Relaxed structures: Im-3m Mo(100) on Pca21 ZrO2(100)

5 cells of Mo(100) on 2 of ZrO2(100), with [02-1] along [011]; the film is strained by +2.1% and +1.7% in the plane and −1.1% along its normal. The learned potential PET-MAD placed the film on the substrate, for up to three pairs of terminations. DFT then relaxed up to 6 Å on each side of the interface, with the rest of the substrate held and the rest of the film rigid, and the same atoms of each slab alone.

The strained slab of Im-3m Mo(100) alone (Mo40), relaxed in r2SCAN+rVV10:
40
Lattice="5.0641 5.0854 0 -5.0641 5.0854 0 0 0 24" pbc="T T F"
Mo 0.066 2.895 6.739
Mo 3.104 3.913 6.739
Mo -3.985 4.93 6.739
Mo -0.947 5.947 6.739
Mo 2.092 6.964 6.739
Mo -1.962 3.912 8.045
Mo 1.076 4.929 8.045
Mo 4.115 5.946 8.045
Mo -2.975 6.963 8.045
Mo 0.064 7.98 8.045
Mo 0.062 2.894 9.705
Mo 3.101 3.911 9.705
Mo -3.989 4.928 9.705
Mo -0.95 5.946 9.705
Mo 2.088 6.963 9.705
Mo -1.963 3.91 11.17
Mo 1.075 4.928 11.17
Mo 4.114 5.945 11.17
Mo -2.976 6.962 11.17
Mo 0.062 7.979 11.17
Mo 0.062 2.894 12.791
Mo 3.101 3.911 12.791
Mo -3.989 4.928 12.791
Mo -0.951 5.945 12.791
Mo 2.088 6.962 12.791
Mo -1.965 3.913 14.301
Mo 1.073 4.93 14.301
Mo 4.112 5.947 14.301
Mo -2.978 6.964 14.301
Mo 0.061 7.981 14.301
Mo 0.06 2.895 15.943
Mo 3.099 3.912 15.943
Mo -3.991 4.929 15.943
Mo -0.953 5.946 15.943
Mo 2.086 6.963 15.943
Mo -1.973 3.916 17.25
Mo 1.065 4.933 17.25
Mo 4.104 5.95 17.25
Mo -2.986 6.967 17.25
Mo 0.052 7.984 17.25
